Relaxed structures: Fd-3m Ge(110) on Pm-3m PbTiO3(100)

2 cells of Ge(110) on 3 of PbTiO3(100), with [1-10] along [010]; the film is strained by +4.2% and −1.8% in the plane and −1.0% along its normal. The learned potential PET-MAD placed the film on the substrate, for up to three pairs of terminations. DFT then relaxed up to 6 Å on each side of the interface, with the rest of the substrate held and the rest of the film rigid, and the same atoms of each slab alone.

The interface (Ge44H4O45Pb15Ti15), relaxed in r2SCAN+rVV10:
123
Lattice="3.9296 0 0 0 11.7887 0 0 0 56" pbc="T T F"
Pb 0.438 0.048 7.411
O 1.829 1.958 7.396
Pb 0.438 3.977 7.411
O 1.829 5.888 7.396
Pb 0.438 7.907 7.411
O 1.829 9.817 7.396
O 3.89 1.934 9.318
Ti 2.093 1.986 9.271
O 1.842 3.921 9.279
Ti 2.093 5.916 9.271
O 3.89 5.864 9.318
O 1.842 7.851 9.279
Ti 2.093 9.846 9.271
O 3.89 9.793 9.318
O 1.842 11.78 9.279
Pb 0.21 0.032 11.325
O 1.879 1.951 11.293
Pb 0.21 3.962 11.325
O 1.879 5.88 11.293
Pb 0.21 7.891 11.325
O 1.879 9.81 11.293
O 1.965 0 13.254
O 0 1.965 13.254
Ti 1.965 1.965 13.254
O 1.965 3.93 13.254
O 0 5.894 13.254
Ti 1.965 5.894 13.254
O 1.965 7.859 13.254
O 0 9.824 13.254
Ti 1.965 9.824 13.254
Pb 0 0 15.218
O 1.965 1.965 15.218
Pb 0 3.93 15.218
O 1.965 5.894 15.218
Pb 0 7.859 15.218
O 1.965 9.824 15.218
O 1.965 0 17.183
O 0 1.965 17.183
Ti 1.965 1.965 17.183
O 1.965 3.93 17.183
O 0 5.894 17.183
Ti 1.965 5.894 17.183
O 1.965 7.859 17.183
O 0 9.824 17.183
Ti 1.965 9.824 17.183
Pb 0 0 19.148
O 1.965 1.965 19.148
Pb 0 3.93 19.148
O 1.965 5.894 19.148
Pb 0 7.859 19.148
O 1.965 9.824 19.148
O 1.923 0.005 21.067
Ti 2.029 1.894 21.114
O 3.895 2.015 21.088
O 1.916 3.974 21.102
Ti 2.025 5.838 21.072
O 3.892 5.951 21.121
O 1.9 7.878 21.113
Ti 2.03 9.839 21.094
O 3.895 9.794 21.104
Pb 0.143 7.922 22.922
O 1.907 2.017 23.062
Pb 0.101 3.72 23.133
O 1.887 9.803 23.071
O 1.912 6.006 23.153
Pb 0.125 11.681 23.391
O 1.947 4.021 24.851
O 1.944 0.041 25.046
Ti 2.074 1.872 25.02
O 3.906 2.003 24.987
Ti 1.971 5.853 24.952
Ti 2.092 9.612 25.02
O 3.901 9.808 24.982
O 1.956 7.805 25.109
O 3.916 5.79 25.657
Ge 1.936 3.402 27.302
Ge 3.904 4.92 27.36
Ge 1.888 9.807 27.678
Ge 3.853 11.051 28.248
Ge 3.893 6.606 29.292
Ge 1.927 8.088 29.43
Ge 1.928 2.515 29.61
Ge 3.892 1.109 29.706
Ge 3.886 5.336 31.449
Ge 1.923 9.588 31.428
Ge 3.888 11.088 31.473
Ge 1.921 3.898 31.575
Ge 3.886 0.852 33.465
Ge 1.922 2.33 33.465
Ge 3.886 6.746 33.465
Ge 1.922 8.225 33.465
Ge 1.921 3.799 35.445
Ge 3.887 5.278 35.445
Ge 1.921 9.693 35.445
Ge 3.887 11.172 35.445
Ge 3.886 0.852 37.426
Ge 1.922 2.33 37.426
Ge 3.886 6.746 37.426
Ge 1.922 8.225 37.426
Ge 1.921 3.799 39.407
Ge 3.887 5.278 39.407
Ge 1.921 9.693 39.407
Ge 3.887 11.172 39.407
Ge 3.886 0.852 41.388
Ge 1.922 2.33 41.388
Ge 3.886 6.746 41.388
Ge 1.922 8.225 41.388
Ge 1.924 3.797 43.367
Ge 3.889 5.279 43.367
Ge 1.924 9.692 43.367
Ge 3.889 11.174 43.367
Ge 3.891 0.856 45.345
Ge 1.927 2.328 45.346
Ge 3.891 6.75 45.345
Ge 1.927 8.222 45.346
Ge 1.926 3.831 47.273
Ge 3.891 5.25 47.273
Ge 1.926 9.725 47.273
Ge 3.891 11.145 47.273
H 3.889 0.205 48.557
H 1.932 2.976 48.554
H 3.889 6.1 48.557
H 1.932 8.87 48.554

The strained slab of Fd-3m Ge(110) alone (Ge44H4), relaxed in r2SCAN+rVV10:
48
Lattice="3.9296 0 0 0 11.7887 0 0 0 34.56" pbc="T T F"
Ge 1.913 3.622 6.653
Ge 1.912 9.516 6.653
Ge 3.878 4.868 7.421
Ge 3.877 10.763 7.419
Ge 1.915 2.373 8.849
Ge 1.915 8.267 8.849
Ge 3.88 0.902 8.88
Ge 3.88 6.798 8.88
Ge 1.916 3.794 10.864
Ge 3.881 5.277 10.872
Ge 1.916 9.689 10.864
Ge 3.881 11.171 10.873
Ge 3.883 0.861 12.859
Ge 1.918 2.34 12.859
Ge 3.883 6.756 12.859
Ge 1.918 8.234 12.859
Ge 1.918 3.808 14.84
Ge 3.883 5.287 14.84
Ge 1.918 9.703 14.84
Ge 3.883 11.181 14.84
Ge 3.883 0.861 16.82
Ge 1.918 2.34 16.82
Ge 3.883 6.756 16.82
Ge 1.918 8.234 16.82
Ge 1.918 3.808 18.801
Ge 3.883 5.287 18.801
Ge 1.918 9.703 18.801
Ge 3.883 11.181 18.801
Ge 3.883 0.861 20.782
Ge 1.918 2.34 20.782
Ge 3.883 6.756 20.782
Ge 1.918 8.234 20.782
Ge 1.921 3.807 22.761
Ge 3.886 5.289 22.761
Ge 1.921 9.701 22.761
Ge 3.886 11.183 22.761
Ge 3.887 0.866 24.739
Ge 1.923 2.338 24.74
Ge 3.887 6.76 24.739
Ge 1.923 8.232 24.74
Ge 1.923 3.84 26.667
Ge 3.887 5.26 26.667
Ge 1.923 9.734 26.667
Ge 3.887 11.154 26.667
H 1.928 2.985 27.948
H 1.928 8.88 27.948
H 3.885 0.215 27.952
H 3.885 6.109 27.952

The interface (Ge44H4O45Pb15Ti15), relaxed in r2SCAN+rVV10:
123
Lattice="3.9296 0 0 0 11.7887 0 0 0 56" pbc="T T F"
O 2.028 0.051 7.1
O 0.057 2.022 7.096
O 2.028 3.98 7.1
O 0.057 5.951 7.096
O 2.028 7.91 7.1
O 0.057 9.881 7.096
Ti 1.885 1.895 7.24
Ti 1.885 5.824 7.24
Ti 1.885 9.754 7.24
Pb 3.807 3.828 8.931
Pb 3.807 7.758 8.931
Pb 3.807 11.688 8.931
O 2.018 2.011 9.064
O 2.018 5.941 9.064
O 2.018 9.871 9.064
O 2.021 0.035 11.064
Ti 1.895 1.903 11.085
O 0.043 2.012 11.063
O 2.021 3.965 11.064
Ti 1.895 5.833 11.085
O 0.043 5.941 11.063
O 2.021 7.894 11.064
Ti 1.895 9.762 11.085
O 0.043 9.871 11.063
Pb 0 0 13.005
O 1.965 1.965 13.005
Pb 0 3.93 13.005
O 1.965 5.894 13.005
Pb 0 7.859 13.005
O 1.965 9.824 13.005
O 1.965 0 14.97
O 0 1.965 14.97
Ti 1.965 1.965 14.97
O 1.965 3.93 14.97
O 0 5.894 14.97
Ti 1.965 5.894 14.97
O 1.965 7.859 14.97
O 0 9.824 14.97
Ti 1.965 9.824 14.97
Pb 0 0 16.935
O 1.965 1.965 16.935
Pb 0 3.93 16.935
O 1.965 5.894 16.935
Pb 0 7.859 16.935
O 1.965 9.824 16.935
O 1.965 0 18.899
O 0 1.965 18.899
Ti 1.965 1.965 18.899
O 1.965 3.93 18.899
O 0 5.894 18.899
Ti 1.965 5.894 18.899
O 1.965 7.859 18.899
O 0 9.824 18.899
Ti 1.965 9.824 18.899
O 2.021 5.842 20.837
Pb 3.901 11.567 20.805
O 1.965 1.937 20.923
Pb 3.852 4.109 20.896
O 1.992 9.976 20.875
Pb 3.825 7.692 20.967
Ti 1.904 2.01 22.703
O 0.035 5.887 22.727
O 2.024 7.863 22.752
O 0.021 9.986 22.83
O 2.008 3.895 22.923
Ti 1.917 9.684 22.924
Ti 1.901 5.805 23.013
O 0.028 1.943 23.119
O 1.994 0.127 23.182
Pb 3.905 11.662 24.554
O 2.061 5.939 24.797
O 2.029 9.752 24.762
Pb 3.268 7.891 25.336
Pb 3.846 4.025 25.39
O 1.974 2.699 26.236
Ge 1.984 1.673 27.696
Ge 0.02 0.211 27.79
Ge 0.018 5.802 27.772
Ge 1.964 7.266 27.913
Ge 1.991 8.949 29.698
Ge 0.026 10.443 29.707
Ge 1.99 3.044 29.809
Ge 0.022 4.508 29.835
Ge 0.027 0.078 31.749
Ge 1.994 7.5 31.733
Ge 1.991 1.551 31.754
Ge 0.03 6.011 31.774
Ge 1.997 3.038 33.742
Ge 0.033 4.516 33.742
Ge 1.997 8.932 33.742
Ge 0.033 10.411 33.742
Ge 0.032 0.091 35.723
Ge 1.997 1.569 35.722
Ge 0.032 5.985 35.723
Ge 1.997 7.464 35.722
Ge 1.997 3.038 37.703
Ge 0.033 4.516 37.703
Ge 1.997 8.932 37.703
Ge 0.033 10.411 37.703
Ge 0.032 0.091 39.684
Ge 1.997 1.569 39.684
Ge 0.032 5.985 39.684
Ge 1.997 7.464 39.684
Ge 1.997 3.038 41.665
Ge 0.033 4.516 41.665
Ge 1.997 8.932 41.665
Ge 0.033 10.411 41.665
Ge 0.035 0.089 43.644
Ge 2 1.571 43.644
Ge 0.035 5.984 43.644
Ge 2 7.466 43.644
Ge 2.002 3.042 45.622
Ge 0.038 4.514 45.623
Ge 2.002 8.937 45.622
Ge 0.038 10.409 45.623
Ge 2.002 1.542 47.55
Ge 2.002 7.437 47.55
Ge 0.037 0.122 47.55
Ge 0.037 6.017 47.55
H 2 2.391 48.834
H 0.043 5.162 48.831
H 2 8.286 48.834
H 0.043 11.056 48.831
